Relaxed crystal structures

HfZr2Si3O12 (Fddd), relaxed in r2SCAN:
{"group": "Fddd", "origin": 1, "cell": {"a": 9.347, "b": 28.044, "c": 5.983}, "sites": [["Hf", "8a", 0, 0, 0], ["Zr", "16f", 0, 0.3333, 0], ["Si", "8b", 0, 0, 0.5], ["Si", "16f", 0, 0.3329, 0.5], ["O", "32h", 0.0918, -0.0306, 0.3197], ["O", "32h", 0.0927, 0.3023, 0.3211], ["O", "32h", 0.0919, 0.6362, 0.3208]]}

HfZr2Si3O12 (Fddd), relaxed in PBE0:
{"group": "Fddd", "origin": 1, "cell": {"a": 9.341, "b": 28.025, "c": 5.966}, "sites": [["Hf", "8a", 0, 0, 0], ["Zr", "16f", 0, 0.3333, 0], ["Si", "8b", 0, 0, 0.5], ["Si", "16f", 0, 0.3331, 0.5], ["O", "32h", 0.0918, -0.0306, 0.3195], ["O", "32h", 0.0923, 0.3025, 0.3204], ["O", "32h", 0.0918, 0.6362, 0.3201]]}

HfZr2Si3O12 (I41/amd), relaxed in r2SCAN:
{"group": "I4_1/amd", "origin": 1, "cell": {"a": 6.61, "c": 17.95}, "sites": [["Hf", "4a", 0, 0, 0], ["Zr", "8e", 0, 0, 0.3332], ["Si", "4b", 0, 0, 0.5], ["Si", "8e", 0, 0, 0.1665], ["O", "16h", 0, 0.1836, 0.8936], ["O", "16h", 0, 0.1849, 0.2261], ["O", "16h", 0, 0.1841, 0.5597]]}

Hf3Zr5Si8O32 (C222), relaxed in r2SCAN:
{"group": "C222", "cell": {"a": 9.345, "b": 5.982, "c": 18.691}, "sites": [["Hf", "2a", 0, 0, 0], ["Hf", "4k", 0.25, 0.25, 0.3753], ["Zr", "4k", 0.25, 0.25, 0.875], ["Zr", "4j", 0, 0.5, 0.2502], ["Zr", "2d", 0, 0, 0.5], ["Si", "2b", 0, 0.5, 0], ["Si", "4k", 0.25, 0.25, 0.1245], ["Si", "4i", 0, 0, 0.2508], ["Si", "4k", 0.25, 0.25, 0.6249], ["Si", "2c", 0.5, 0, 0.5], ["O", "8l", 0.0918, 0.3197, 0.9541], ["O", "8l", 0.0925, 0.3211, 0.4538], ["O", "8l", 0.8419, 0.5708, 0.1707], ["O", "8l", 0.8427, 0.9289, 0.0785], ["O", "8l", 0.5919, 0.3208, 0.2045], ["O", "8l", 0.5927, 0.679, 0.2968], ["O", "8l", 0.3418, 0.5697, 0.421], ["O", "8l", 0.3418, 0.9304, 0.3292]]}

Hf3Zr5Si8O32 (P2), relaxed in r2SCAN:
{"group": "P2", "cell": {"a": 9.345, "b": 9.346, "c": 5.982, "beta": 90}, "sites": [["Hf", "1a", 0, 0, 0], ["Hf", "2e", 0.2498, 0.7507, 0.2502], ["Zr", "1c", 0.5, 0.5009, 0], ["Zr", "1b", 0, 0.5009, 0.5], ["Zr", "1d", 0.5, 0, 0.5], ["Zr", "2e", 0.7502, 0.2502, 0.2502], ["Si", "1b", 0, -0.0008, 0.5], ["Si", "1d", 0.5, 0.5017, 0.5], ["Si", "1a", 0, 0.5017, 0], ["Si", "1c", 0.5, -0.0008, 0], ["Si", "2e", 0.2494, 0.7511, 0.7504], ["Si", "2e", 0.7506, 0.2498, 0.7504], ["O", "2e", 0.0923, 0.9075, 0.32], ["O", "2e", 0.9084, 0.0914, 0.3197], ["O", "2e", 0.5919, 0.4092, 0.3207], ["O", "2e", 0.4073, 0.5937, 0.321], ["O", "2e", 0.0919, 0.4091, 0.8208], ["O", "2e", 0.9074, 0.5938, 0.8212], ["O", "2e", 0.5927, 0.9072, 0.8212], ["O", "2e", 0.408, 0.0917, 0.8208], ["O", "2e", 0.1573, 0.8431, 0.9301], ["O", "2e", 0.3413, 0.6592, 0.9305], ["O", "2e", 0.1579, 0.659, 0.5699], ["O", "2e", 0.3414, 0.8425, 0.5699], ["O", "2e", 0.6584, 0.3421, 0.9295], ["O", "2e", 0.843, 0.1574, 0.9291], ["O", "2e", 0.6582, 0.158, 0.5709], ["O", "2e", 0.8423, 0.3422, 0.5709]]}
